Relaxed point defects in SbS2 (C2/m)

Each is one defect in a periodic cell, named by the atoms that it adds and removes. Nearby atoms may have rearranged, and its site needn't be the most stable one. Unless it was free, the lattice is the bulk crystal's, which may come from another functional.

One S vacancy (S39Sb20), relaxed in r2SCAN+D4:
59
Lattice="-6.5493 0 9.6406 -14.1947 9.7805 9.588 -14.1947 -9.7805 9.588" pbc="T T T"
Sb -5.759 0 5.667
S -7.51 -1.926 6.167
S -7.51 1.926 6.167
S -10.648 -5.896 8.194
S -10.676 -1.948 8.192
S -10.676 1.948 8.192
S -10.648 5.896 8.194
Sb -8.923 0 8.851
S -13.326 -3.894 9.02
S -13.326 3.894 9.02
S -13.353 0 9.057
S -15.076 0 10.217
Sb -11.85 -5.864 10.342
Sb -11.85 5.864 10.342
Sb -11.857 -1.955 10.354
Sb -11.857 1.955 10.354
S -10.081 0 11.026
S -13.219 -3.987 13.054
S -13.317 0 13.057
S -13.219 3.987 13.054
Sb -15.04 -5.787 13.575
Sb -15.27 -1.802 13.634
Sb -15.27 1.802 13.634
Sb -15.04 5.787 13.575
S -18.374 -7.844 13.889
S -18.289 -4.065 13.935
S -18.289 4.065 13.935
S -18.374 7.844 13.889
S -16.817 0 14.487
S -16.56 -7.835 14.892
S -16.56 7.835 14.892
S -16.491 -3.923 14.958
S -16.491 3.923 14.958
Sb -19.725 -5.974 15.158
Sb -19.885 -2.058 15.152
Sb -19.885 2.058 15.152
Sb -19.725 5.974 15.158
S -21.624 0 15.736
S -21.594 -3.789 15.769
S -21.594 3.789 15.769
S -24.847 0 17.801
Sb -23.078 -5.876 18.456
Sb -23.097 -1.948 18.512
Sb -23.097 1.948 18.512
Sb -23.078 5.876 18.456
S -19.88 -7.825 18.643
S -19.88 7.825 18.643
S -21.619 -7.815 19.777
S -21.61 -3.945 19.802
S -21.61 3.945 19.802
S -21.619 7.815 19.777
Sb -26.08 0 19.93
S -24.274 -5.864 20.598
S -24.274 5.864 20.598
S -24.31 -1.955 20.652
S -24.31 1.955 20.652
S -27.422 -1.939 22.573
S -27.422 1.939 22.573
Sb -29.33 0 23.195

Sn in place of one Sb atom (S32Sb15Sn, charge +1), relaxed in r2SCAN+rVV10:
48
Lattice="7.6506 -5.8647 0.0539 -1.0996 1.9549 -9.6104 7.6506 9.7745 0.0539" pbc="T T T"
S 5.774 -1.964 -8.955
S 5.741 1.979 -8.966
S 5.73 5.851 -8.992
S 5.763 9.68 -8.966
Sb 1.304 1.967 -8.858
Sb 8.959 0.007 -8.798
Sb 8.963 3.933 -8.758
Sb 8.992 7.83 -8.729
S 3.093 0.038 -8.106
S 10.714 1.943 -8.097
S 3.052 3.937 -8.15
S 10.815 5.879 -7.976
S 7.413 -2.058 -6.154
S 7.446 1.994 -6.143
S 7.394 5.906 -6.15
S 7.38 9.894 -6.147
Sb 5.593 0.066 -5.69
Sb 5.585 3.919 -5.579
Sb 5.569 7.8 -5.612
Sn 13.314 5.891 -5.436
S 9.907 7.736 -5.357
S 2.305 1.951 -5.286
S 9.911 3.876 -5.263
S 9.923 -0.015 -5.248
S 4.091 -1.991 -4.545
S 11.73 4.085 -4.373
S 4.128 1.892 -4.34
S 4.082 5.923 -4.319
Sb 8.51 -1.968 -3.914
Sb 0.799 0.072 -3.944
Sb 8.476 1.893 -3.891
Sb 8.495 5.863 -3.929
S 6.626 -0.013 -3.42
S 6.665 3.913 -3.365
S 6.645 7.838 -3.387
S 6.716 -3.924 -3.23
S 3.598 -0.043 -1.405
S 3.571 3.889 -1.418
S 11.255 1.997 -1.305
S 11.284 5.823 -1.278
Sb 5.37 -1.985 -0.669
Sb 5.343 1.932 -0.706
Sb 5.348 5.839 -0.71
Sb 13.049 3.881 -0.571
S 8.587 -3.899 -0.503
S 8.567 0.101 -0.489
S 8.583 3.942 -0.474
S 8.593 7.762 -0.486

Sn in place of one Sb atom (S32Sb15Sn, atomic moments summing to 0.7 μB), relaxed in r2SCAN+rVV10:
48
Lattice="7.6506 -5.8647 0.0539 -1.0996 1.9549 -9.6104 7.6506 9.7745 0.0539" pbc="T T T"
S 5.737 -1.97 -8.972
S 5.72 1.953 -8.981
S 5.712 5.848 -8.994
S 5.728 9.714 -8.98
Sb 8.949 0.014 -8.774
Sb 1.297 1.981 -8.825
Sb 8.936 3.933 -8.769
Sb 8.956 7.846 -8.746
S 3.074 0.019 -8.126
S 10.705 1.97 -8.093
S 3.055 3.942 -8.145
S 10.737 5.878 -8.038
S 7.467 -1.945 -6.163
S 7.456 9.789 -6.167
S 7.445 1.983 -6.131
S 7.431 5.882 -6.147
Sb 5.596 0.017 -5.627
Sb 5.591 3.932 -5.557
Sn 13.267 5.888 -5.591
Sb 5.6 7.847 -5.583
S 2.322 1.955 -5.3
S 9.955 7.755 -5.299
S 9.978 -0.016 -5.228
S 9.953 3.848 -5.231
S 4.119 -1.958 -4.414
S 4.123 1.938 -4.311
S 11.773 3.996 -4.305
S 4.126 5.934 -4.284
Sb 0.826 0.056 -3.973
Sb 8.502 -1.996 -3.918
Sb 8.529 1.899 -3.912
Sb 8.535 5.871 -3.946
S 6.645 -0.021 -3.388
S 6.688 3.908 -3.354
S 6.683 7.833 -3.366
S 6.717 -3.927 -3.333
S 3.57 -0.03 -1.388
S 3.556 3.891 -1.4
S 11.218 1.969 -1.325
S 11.239 5.839 -1.309
Sb 5.341 -1.982 -0.693
Sb 5.326 1.929 -0.714
Sb 5.324 5.835 -0.713
Sb 12.993 3.883 -0.619
S 8.573 -3.898 -0.482
S 8.55 0.058 -0.5
S 8.558 3.949 -0.489
S 8.569 7.821 -0.484

Sn in place of one Sb atom (S64Sb31Sn, charge -1), relaxed in r2SCAN+rVV10:
96
Lattice="6.551 -7.8196 -9.5565 -6.551 -7.8196 9.5565 -8.7501 -7.8196 -9.6643" pbc="T T T"
S -1.254 -13.613 -15.821
Sn -3.186 -15.642 -15.415
S -4.567 -17.665 -13.924
S -4.568 -13.616 -13.926
Sb -0.248 -13.747 -13.582
S -2.01 -15.646 -13.062
S -2.027 -11.737 -13.033
S -5.224 -15.641 -11.075
S -5.223 -19.559 -11.046
S -5.223 -11.725 -11.046
S 2.422 -9.789 -11.022
Sb -3.449 -17.591 -10.416
Sb -3.45 -13.693 -10.413
Sb -3.456 -9.781 -10.391
S -7.878 -21.509 -10.22
S -7.878 -17.604 -10.229
S -7.879 -13.68 -10.227
S -0.231 -11.757 -10.18
S -7.878 -9.775 -10.217
S -1.966 -15.642 -9.064
S -1.974 -11.743 -9.061
S -1.971 -7.822 -9.052
Sb -6.396 -19.553 -8.871
Sb -6.399 -15.641 -8.899
Sb -6.394 -11.73 -8.87
Sb 1.233 -9.778 -8.86
Sb -6.41 -7.821 -8.87
S -4.622 -17.587 -8.24
S -4.622 -13.698 -8.237
S -4.627 -9.777 -8.216
S 2.986 -7.823 -8.197
S -7.805 -9.854 -6.27
S -7.813 -17.59 -6.248
S -7.813 -13.698 -6.249
S -0.173 -11.736 -6.189
S -0.166 -7.824 -6.185
Sb -9.673 -19.584 -5.691
Sb -9.652 -15.64 -5.687
Sb -9.672 -11.694 -5.694
Sb -2.012 -13.687 -5.629
Sb -2.019 -9.783 -5.633
Sb -2.018 -5.863 -5.634
S -5.259 -19.533 -5.325
S -5.267 -15.648 -5.321
S -5.257 -11.757 -5.326
S 2.379 -9.799 -5.256
S -5.3 -7.828 -5.348
S 2.378 -5.859 -5.259
S -11.112 -17.582 -4.381
S -11.111 -13.701 -4.383
S -3.494 -7.822 -4.357
S -3.461 -15.642 -4.332
S -3.451 -11.743 -4.338
S -3.452 -3.898 -4.338
Sb -6.712 -17.621 -4.048
Sb -6.719 -13.684 -4.046
Sb 0.941 -11.728 -3.984
Sb -6.791 -9.742 -4.034
Sb 0.925 -7.831 -3.971
Sb 0.94 -3.933 -3.986
S -8.572 -15.642 -3.475
S -8.578 -11.735 -3.477
S -0.911 -13.702 -3.423
S -0.924 -9.775 -3.423
S -0.923 -5.877 -3.424
S -11.778 -15.642 -1.482
S -4.128 -13.679 -1.465
S -4.117 -9.773 -1.439
S -4.118 -5.875 -1.44
Sb -2.363 -15.644 -0.796
Sb -10.004 -13.686 -0.835
Sb -2.348 -11.734 -0.784
Sb -2.343 -7.824 -0.773
Sb -2.349 -3.917 -0.783
S -6.79 -15.642 -0.631
S -6.782 -11.71 -0.625
S -6.758 -7.823 -0.596
S -0.882 -13.693 0.545
S -8.524 -11.719 0.495
S -0.884 -1.953 0.545
S -0.87 -9.785 0.555
S -0.87 -5.863 0.558
Sb -5.319 -13.686 0.696
Sb -5.297 -9.774 0.728
Sb -5.296 -5.875 0.729
S -11.178 -13.686 1.34
S -3.531 -11.752 1.38
S -3.521 -7.824 1.396
S -3.531 -3.894 1.381
S -6.724 -11.732 3.367
S -6.711 -7.823 3.361
Sb -8.564 -9.779 3.928
S -4.164 -9.792 4.288
S -4.164 -5.861 4.287
Sb -5.62 -7.829 5.57
S -7.462 -9.768 6.134

Ge in place of one Sb atom (GeS32Sb15, charge +1), relaxed in r2SCAN+rVV10:
48
Lattice="7.6506 -5.8647 0.0539 -1.0996 1.9549 -9.6104 7.6506 9.7745 0.0539" pbc="T T T"
Ge 1.434 1.993 -9.282
S 5.624 1.904 -9.014
S 5.623 5.762 -8.965
S 5.673 -2.012 -8.942
S 5.656 9.883 -8.91
Sb 8.89 7.846 -8.782
Sb 8.897 0.046 -8.703
Sb 8.879 3.934 -8.734
S 2.826 0.211 -8.281
S 2.837 3.644 -8.248
S 10.704 1.944 -8.069
S 10.62 5.996 -8.087
S 7.471 1.942 -6.167
S 7.492 5.872 -6.174
S 7.49 -1.918 -6.117
S 7.53 9.796 -6.13
Sb 5.605 3.95 -5.56
Sb 5.674 7.868 -5.566
Sb 5.661 0.001 -5.532
Sb 13.304 5.865 -5.51
S 10.068 3.892 -5.278
S 10.077 -0.106 -5.244
S 2.394 1.929 -5.235
S 10.068 7.859 -5.228
S 4.211 -1.988 -4.275
S 4.209 5.91 -4.271
S 4.192 2.058 -4.239
S 11.839 3.929 -4.225
Sb 0.931 -0.03 -3.958
Sb 8.603 1.936 -3.982
Sb 8.614 5.848 -3.994
Sb 8.617 -1.997 -3.921
S 6.776 3.889 -3.385
S 6.724 -3.913 -3.342
S 6.762 0.031 -3.331
S 6.745 7.79 -3.35
S 3.545 -0.024 -1.671
S 3.5 3.915 -1.359
S 11.106 5.862 -1.374
S 11.171 1.917 -1.297
Sb 5.215 -1.983 -0.83
Sb 5.319 1.903 -0.737
Sb 5.223 5.789 -0.735
Sb 12.932 3.885 -0.648
S 8.472 3.829 -0.463
S 8.516 -0.028 -0.432
S 8.564 -3.988 -0.333
S 8.496 8.167 -0.345

Ge in place of one Sb atom (GeS32Sb15, atomic moments summing to 0.7 μB), relaxed in r2SCAN+rVV10:
48
Lattice="7.6506 -5.8647 0.0539 -1.0996 1.9549 -9.6104 7.6506 9.7745 0.0539" pbc="T T T"
S 5.698 -1.959 -8.967
S 5.701 1.946 -8.996
S 5.683 5.856 -9.011
S 5.702 9.701 -8.989
Sb 8.915 0.015 -8.793
Sb 1.264 1.971 -8.838
Sb 8.924 3.94 -8.79
Sb 8.923 7.834 -8.767
S 3.034 3.93 -8.16
S 3.038 0.019 -8.135
S 10.677 1.974 -8.117
S 10.692 5.876 -8.06
S 7.472 1.966 -6.154
S 7.463 5.907 -6.156
S 7.427 -2.036 -6.12
S 7.43 9.867 -6.11
Sb 5.621 -0.041 -5.627
Sb 5.615 3.935 -5.589
Sb 5.628 7.908 -5.59
S 2.346 1.939 -5.276
Ge 13.373 5.895 -5.342
S 10.015 7.788 -5.256
S 9.991 -0.047 -5.242
S 10.021 3.878 -5.231
S 4.184 -1.985 -4.375
S 4.165 1.944 -4.321
S 11.829 4.041 -4.297
S 4.146 5.914 -4.311
Sb 8.556 5.868 -3.95
Sb 8.542 -1.982 -3.913
Sb 0.864 0.04 -3.944
Sb 8.536 1.905 -3.932
S 6.679 -0.009 -3.388
S 6.713 3.898 -3.383
S 6.697 7.827 -3.366
S 6.715 -3.91 -3.288
S 3.537 -0.024 -1.402
S 11.194 1.975 -1.356
S 3.528 3.881 -1.416
S 11.209 5.836 -1.326
Sb 5.323 -1.989 -0.69
Sb 5.291 1.926 -0.732
Sb 5.312 5.842 -0.728
Sb 12.957 3.883 -0.631
S 8.53 -3.892 -0.487
S 8.53 0.028 -0.518
S 8.526 3.954 -0.511
S 8.535 7.83 -0.504

Ge in place of one Sb atom (GeS64Sb31, charge -1), relaxed in r2SCAN+rVV10:
96
Lattice="6.551 -7.8196 -9.5565 -6.551 -7.8196 9.5565 -8.7501 -7.8196 -9.6643" pbc="T T T"
S -1.298 -13.67 -15.8
Ge -3.133 -15.625 -15.192
S -4.543 -17.573 -13.942
S -4.544 -13.698 -13.942
Sb -0.234 -13.723 -13.587
S -2.044 -15.638 -13.065
S -2.03 -11.736 -13.031
S -5.223 -15.638 -11.057
S -5.223 -19.547 -11.049
S -5.224 -11.729 -11.047
S 2.433 -9.773 -11.007
Sb -3.448 -17.589 -10.402
Sb -3.448 -13.687 -10.401
Sb -3.454 -9.775 -10.393
S -7.88 -21.504 -10.221
S -7.881 -17.595 -10.223
S -7.88 -13.682 -10.223
S -0.227 -11.734 -10.177
S -7.881 -9.774 -10.22
S -1.967 -15.638 -9.058
S -1.969 -11.729 -9.058
S -1.969 -7.818 -9.055
Sb -6.402 -19.548 -8.874
Sb -6.404 -15.637 -8.886
Sb -6.402 -11.726 -8.873
Sb -6.417 -7.819 -8.871
Sb 1.253 -9.768 -8.84
S -4.627 -17.59 -8.229
S -4.627 -13.686 -8.228
S -4.629 -9.774 -8.221
S 3.02 -7.82 -8.166
S -7.833 -17.597 -6.252
S -7.832 -13.679 -6.253
S -0.167 -11.722 -6.189
S -7.843 -9.785 -6.246
S -0.169 -7.82 -6.191
Sb -9.667 -19.63 -5.694
Sb -9.67 -15.63 -5.683
Sb -9.666 -11.627 -5.696
Sb -2.013 -13.679 -5.632
Sb -2.019 -9.774 -5.636
Sb -2.019 -5.86 -5.636
S -5.302 -7.82 -5.354
S -5.278 -19.554 -5.329
S -5.277 -15.641 -5.331
S -5.276 -11.725 -5.329
S 2.399 -9.783 -5.266
S 2.399 -5.865 -5.269
S -11.113 -17.587 -4.383
S -11.112 -13.683 -4.385
S -3.498 -7.817 -4.358
S -3.467 -15.638 -4.347
S -3.468 -11.733 -4.343
S -3.469 -3.902 -4.343
Sb -6.735 -17.614 -4.054
Sb -6.736 -13.668 -4.055
Sb 0.943 -11.724 -3.985
Sb -6.782 -9.74 -4.032
Sb 0.933 -7.823 -3.983
Sb 0.943 -3.924 -3.987
S -8.571 -15.637 -3.477
S -8.58 -11.719 -3.477
S -0.917 -13.686 -3.425
S -0.921 -9.766 -3.427
S -0.921 -5.874 -3.427
S -11.781 -15.638 -1.484
S -4.117 -13.687 -1.452
S -4.121 -9.771 -1.446
S -4.121 -5.868 -1.446
Sb -2.347 -15.64 -0.772
Sb -10.004 -13.682 -0.837
Sb -2.344 -11.733 -0.782
Sb -2.349 -7.819 -0.777
Sb -2.344 -3.908 -0.781
S -6.78 -15.639 -0.621
S -6.777 -11.725 -0.621
S -6.772 -7.819 -0.612
S -8.52 -11.727 0.497
S -0.877 -13.679 0.556
S -0.875 -9.777 0.557
S -0.874 -5.861 0.557
S -0.877 -1.96 0.558
Sb -5.297 -13.691 0.715
Sb -5.304 -9.773 0.718
Sb -5.304 -5.866 0.717
S -11.18 -13.682 1.334
S -3.53 -11.735 1.381
S -3.53 -7.819 1.389
S -3.53 -3.904 1.381
S -6.718 -11.737 3.365
S -6.718 -7.819 3.365
Sb -8.564 -9.774 3.923
S -4.168 -9.779 4.292
S -4.168 -5.865 4.291
Sb -5.621 -7.823 5.574
S -7.467 -9.776 6.13

P in place of one S atom (PS31Sb16, charge +1), loosely relaxed in r2SCAN+rVV10:
48
Lattice="7.6506 -5.8647 0.0539 -1.0996 1.9549 -9.6104 7.6506 9.7745 0.0539" pbc="T T T"
S 5.673 -1.953 -8.982
S 5.665 2.029 -9
S 5.655 5.843 -9.02
S 5.675 9.698 -9.001
Sb 8.873 0.032 -8.856
Sb 1.218 1.989 -8.924
Sb 8.909 3.921 -8.76
Sb 8.883 7.832 -8.764
S 2.971 3.92 -8.222
S 2.963 0.093 -8.115
S 10.652 1.931 -8.111
S 10.677 5.886 -8.047
S 7.485 -1.969 -6.254
S 7.502 1.959 -6.147
S 7.511 5.887 -6.122
S 7.518 9.774 -6.083
Sb 5.709 -0.137 -5.644
Sb 5.68 3.907 -5.602
Sb 13.267 5.783 -5.538
Sb 5.683 7.828 -5.548
S 10.04 -0.077 -5.214
P 2.405 1.944 -5.206
S 10.056 3.838 -5.191
S 10.005 7.923 -5.156
S 4.184 -1.951 -4.307
S 4.228 1.946 -4.286
S 4.176 5.897 -4.29
S 11.852 3.945 -4.19
Sb 8.555 -1.963 -4.037
Sb 1.02 0.113 -3.923
Sb 8.599 1.971 -3.935
Sb 8.522 5.92 -3.866
S 6.688 -3.806 -3.375
S 6.747 -0.13 -3.385
S 6.746 3.873 -3.365
S 6.697 7.741 -3.312
S 3.512 -0.039 -1.471
S 3.485 3.913 -1.481
S 11.178 1.976 -1.33
S 11.198 5.862 -1.304
Sb 5.279 1.947 -0.764
Sb 5.284 -1.968 -0.668
Sb 5.269 5.862 -0.733
S 8.464 -3.837 -0.562
Sb 12.933 3.893 -0.619
S 8.497 0.098 -0.514
S 8.517 3.92 -0.484
S 8.503 7.761 -0.523

P in place of one S atom (PS31Sb16, atomic moments summing to 0.6 μB), loosely relaxed in r2SCAN+rVV10:
48
Lattice="7.6506 -5.8647 0.0539 -1.0996 1.9549 -9.6104 7.6506 9.7745 0.0539" pbc="T T T"
S 5.675 -1.952 -8.997
S 5.674 1.979 -9.013
S 5.665 5.827 -9.009
S 5.681 9.716 -8.989
Sb 1.238 1.983 -8.871
Sb 8.878 0.031 -8.835
Sb 8.909 3.93 -8.766
Sb 8.885 7.843 -8.756
S 2.995 3.925 -8.201
S 3.004 0.076 -8.145
S 10.657 1.947 -8.121
S 10.682 5.88 -8.074
S 7.461 -1.931 -6.201
S 7.485 1.955 -6.138
S 7.499 5.876 -6.144
S 7.488 9.776 -6.087
Sb 5.675 -0.085 -5.575
Sb 5.644 3.909 -5.582
Sb 13.264 5.821 -5.52
Sb 5.659 7.82 -5.548
P 2.376 1.956 -5.26
S 10.024 -0.076 -5.244
S 10.057 3.829 -5.225
S 10.019 7.901 -5.191
S 4.176 -1.957 -4.276
S 4.199 1.996 -4.275
S 4.159 5.893 -4.293
S 11.842 3.934 -4.201
Sb 8.589 -1.987 -4.009
Sb 1.036 0.105 -3.965
Sb 8.602 1.94 -3.936
Sb 8.524 5.913 -3.905
S 6.697 -3.854 -3.369
S 6.728 -0.029 -3.354
S 6.753 3.893 -3.372
S 6.688 7.707 -3.329
S 3.51 -0.025 -1.436
S 3.504 3.906 -1.449
S 11.182 1.96 -1.335
S 11.182 5.847 -1.309
Sb 5.286 1.93 -0.759
Sb 5.292 -1.976 -0.714
Sb 5.29 5.852 -0.735
Sb 12.947 3.89 -0.642
S 8.486 -3.861 -0.549
S 8.509 0.079 -0.527
S 8.519 3.947 -0.49
S 8.513 7.788 -0.506

P in place of one S atom (PS31Sb16, charge -1), relaxed in r2SCAN+rVV10:
48
Lattice="7.6506 -5.8647 0.0539 -1.0996 1.9549 -9.6104 7.6506 9.7745 0.0539" pbc="T T T"
S 5.685 -1.97 -9.023
S 5.684 1.929 -9.021
S 5.687 5.827 -8.997
S 5.691 9.746 -8.993
Sb 8.908 0.019 -8.789
Sb 1.296 1.981 -8.774
Sb 8.92 3.931 -8.764
Sb 8.915 7.844 -8.764
S 3.062 0.032 -8.174
S 3.046 3.946 -8.166
S 10.679 1.969 -8.105
S 10.698 5.88 -8.103
S 7.479 5.887 -6.154
S 7.414 -1.912 -6.142
S 7.462 1.97 -6.148
S 7.442 9.766 -6.12
Sb 5.599 3.937 -5.558
Sb 5.621 0.05 -5.513
Sb 13.246 5.887 -5.495
Sb 5.627 7.841 -5.53
P 2.338 1.924 -5.408
S 9.996 -0.078 -5.265
S 10.021 3.862 -5.234
S 10.031 7.831 -5.235
S 4.161 -1.934 -4.252
S 4.143 2.042 -4.299
S 4.123 5.891 -4.286
S 11.805 3.945 -4.207
Sb 8.685 -2.121 -4.029
Sb 1.054 0.097 -4.049
Sb 8.536 1.877 -3.933
Sb 8.526 5.882 -3.933
S 6.712 -3.914 -3.364
S 6.731 3.912 -3.366
S 6.686 0.077 -3.326
S 6.677 7.717 -3.333
S 3.524 -0.013 -1.385
S 3.526 3.9 -1.406
S 11.187 1.932 -1.334
S 11.175 5.84 -1.337
Sb 5.304 -1.988 -0.767
Sb 5.298 1.914 -0.756
Sb 12.961 3.878 -0.674
Sb 5.304 5.835 -0.727
S 8.538 -3.894 -0.505
S 8.532 0.053 -0.51
S 8.53 3.953 -0.495
S 8.542 7.845 -0.479

Zr in place of one Sb atom (S32Sb15Zr, charge -1), loosely relaxed in r2SCAN+rVV10:
48
Lattice="7.6506 -5.8647 0.0539 -1.0996 1.9549 -9.6104 7.6506 9.7745 0.0539" pbc="T T T"
S 5.581 -2.031 -8.965
S 5.611 5.952 -8.977
S 5.592 9.794 -8.992
S 5.629 1.845 -8.936
Sb 8.849 3.891 -8.817
Sb 8.864 7.811 -8.828
Sb 8.834 -0.02 -8.744
S 2.985 -0.034 -8.185
Zr 1.2 1.96 -8.242
S 10.6 5.884 -8.163
S 10.642 2.027 -8.128
S 2.949 3.956 -8.105
S 7.516 -2.068 -6.459
S 7.457 9.848 -6.447
S 7.463 5.865 -6.16
S 7.496 2.028 -6.051
S 2.33 1.855 -5.904
Sb 13.211 5.906 -5.564
Sb 5.678 7.702 -5.586
Sb 5.52 0.204 -5.373
S 10.112 7.76 -5.419
S 10.087 0.161 -5.252
Sb 5.561 3.744 -5.311
S 10.053 3.85 -5.177
Sb 1.16 0.116 -4.415
Sb 8.737 -2.165 -4.307
S 4.16 -1.889 -4.307
S 11.869 4.026 -4.217
S 4.186 5.954 -4.223
Sb 8.593 5.915 -3.959
Sb 8.648 1.878 -3.875
S 4.554 1.899 -3.823
S 6.855 -3.915 -3.523
S 6.975 -0.305 -3.461
S 6.864 7.961 -3.47
S 6.838 4.092 -3.253
S 11.085 1.95 -1.384
S 3.466 3.846 -1.384
S 11.108 5.871 -1.395
S 3.382 0.009 -1.147
Sb 5.181 -1.907 -0.773
Sb 5.132 1.853 -0.754
Sb 12.918 3.889 -0.701
Sb 5.28 5.797 -0.73
S 8.447 -0.033 -0.47
S 8.444 3.973 -0.492
S 8.554 8.15 -0.266
S 8.566 -4.094 -0.214

Zr in place of one Sb atom (S32Sb15Zr, charge +1), loosely relaxed in r2SCAN+rVV10:
48
Lattice="7.6506 -5.8647 0.0539 -1.0996 1.9549 -9.6104 7.6506 9.7745 0.0539" pbc="T T T"
S 5.659 5.879 -9.022
S 5.686 1.955 -8.94
Sb 8.917 3.897 -8.873
S 5.634 9.765 -8.909
S 5.654 -2.061 -8.831
Sb 8.849 -0.002 -8.775
Sb 8.841 7.79 -8.821
Zr 1.316 1.932 -8.145
S 10.661 2.033 -8.143
S 3.035 3.921 -8.053
S 10.588 5.864 -8.129
S 3.024 -0.042 -8.028
S 7.631 -2.132 -6.31
S 7.552 9.948 -6.311
S 7.524 2.026 -6.216
S 7.503 5.918 -6.151
Sb 5.625 0.013 -5.837
Sb 5.74 3.931 -5.747
Sb 5.579 7.786 -5.622
Sb 13.235 5.88 -5.528
S 2.377 1.918 -5.432
S 10.012 0.092 -5.306
S 9.996 7.723 -5.292
S 10.008 3.928 -5.219
S 4.248 1.858 -4.598
S 4.162 -1.79 -4.404
S 4.175 5.944 -4.387
S 11.818 3.961 -4.235
Sb 0.941 -0.034 -4.102
Sb 8.556 -1.949 -4.002
Sb 8.565 1.946 -3.967
Sb 8.579 5.82 -3.909
S 6.734 -0.101 -3.581
S 6.67 3.909 -3.457
S 6.763 -3.889 -3.399
S 6.748 7.94 -3.449
S 11.201 1.951 -1.409
S 3.516 3.85 -1.381
S 11.182 5.915 -1.338
S 3.426 -0.042 -1.053
Sb 5.19 -1.929 -0.652
Sb 5.204 1.842 -0.669
Sb 5.316 5.802 -0.743
Sb 13.012 3.862 -0.607
S 8.471 4.021 -0.57
S 8.473 -0.111 -0.521
S 8.602 8.178 -0.162
S 8.627 -4.152 -0.1

Zr in place of one Sb atom (S32Sb15Zr, atomic moments summing to 0.7 μB), loosely relaxed in r2SCAN+rVV10:
48
Lattice="7.6506 -5.8647 0.0539 -1.0996 1.9549 -9.6104 7.6506 9.7745 0.0539" pbc="T T T"
S 5.664 2.146 -8.97
S 5.716 5.785 -9.027
Sb 8.872 -0.038 -8.907
Sb 1.238 2.077 -8.935
S 5.725 9.649 -8.831
Sb 8.913 3.893 -8.708
Sb 8.996 7.947 -8.586
S 5.742 -2.391 -8.371
S 3.009 4.002 -8.234
S 3.09 0.042 -8.052
S 10.637 1.895 -8.113
S 10.894 5.703 -7.793
S 7.387 5.834 -6.151
Zr 13.248 5.918 -6.167
S 7.42 9.881 -6.25
S 7.473 -1.958 -6.119
S 7.422 2.024 -6.099
Sb 5.581 0.014 -5.593
Sb 5.54 7.816 -5.627
Sb 5.625 3.888 -5.487
S 9.923 7.811 -5.36
S 2.345 2.033 -5.277
S 9.944 3.828 -5.304
S 9.951 0.005 -5.165
S 4.188 -2.155 -4.676
S 11.862 4.172 -4.586
S 4.111 6.063 -4.251
S 4.117 1.88 -4.244
Sb 0.781 0.134 -4.048
Sb 8.557 5.882 -3.983
Sb 8.6 1.905 -3.908
Sb 8.424 -2.059 -3.829
S 6.568 -3.912 -3.644
S 6.654 -0.017 -3.366
S 6.703 7.862 -3.436
S 6.711 3.972 -3.303
S 3.508 4.024 -1.504
S 3.627 -0.234 -1.431
S 11.251 2.038 -1.233
S 11.317 5.8 -1.134
Sb 5.201 5.865 -0.762
Sb 5.419 2.022 -0.72
S 8.704 -3.999 -0.641
Sb 5.273 -1.962 -0.642
S 8.496 0.165 -0.494
S 8.602 3.969 -0.441
Sb 13.157 3.922 -0.344
S 8.564 7.72 -0.341

Zr in place of one Sb atom (S32Sb15Zr, charge -2, atomic moments summing to 0.6 μB), loosely relaxed in r2SCAN+rVV10:
48
Lattice="7.6506 -5.8647 0.0539 -1.0996 1.9549 -9.6104 7.6506 9.7745 0.0539" pbc="T T T"
S 5.688 5.892 -9.22
S 5.642 9.703 -9.145
S 5.644 2.119 -8.957
S 5.728 -2.207 -8.851
Sb 8.867 3.91 -8.847
Sb 1.225 1.958 -8.727
Sb 9.017 0.048 -8.587
Sb 9.071 7.831 -8.601
S 3.09 -0.081 -8.178
S 10.813 2.033 -8.207
S 3.119 3.972 -8.135
S 10.725 5.916 -8.14
S 7.184 5.78 -6.374
S 7.308 1.875 -6.172
S 7.221 10.073 -6.137
S 7.321 -2.071 -5.976
S 9.69 7.764 -5.797
S 9.777 3.861 -5.67
Sb 5.584 3.845 -5.608
Sb 5.473 7.991 -5.557
S 9.983 0.025 -5.313
S 2.418 1.932 -5.296
Sb 5.488 -0.121 -5.241
Zr 5.758 -3.833 -4.785
Sb 8.672 5.855 -4.413
Sb 1.059 -0.28 -4.282
S 4.124 5.97 -4.348
S 11.905 4.043 -4.206
S 4.105 1.932 -4.108
Sb 8.589 2.108 -4.075
Sb 8.66 -1.958 -3.898
S 4.433 -1.996 -3.828
S 6.768 7.783 -3.489
S 6.734 3.934 -3.446
S 6.887 0.097 -3.227
S 7.172 -3.999 -2.895
S 11.137 1.962 -1.414
S 3.46 -0.067 -1.328
S 3.4 3.905 -1.332
S 11.182 5.879 -1.33
Sb 5.135 -1.983 -0.915
Sb 5.22 5.868 -0.93
Sb 5.339 1.974 -0.72
S 8.558 3.775 -0.658
Sb 13.041 3.881 -0.706
S 8.5 8.134 -0.558
S 8.516 -0.05 -0.384
S 8.635 -3.879 -0.174
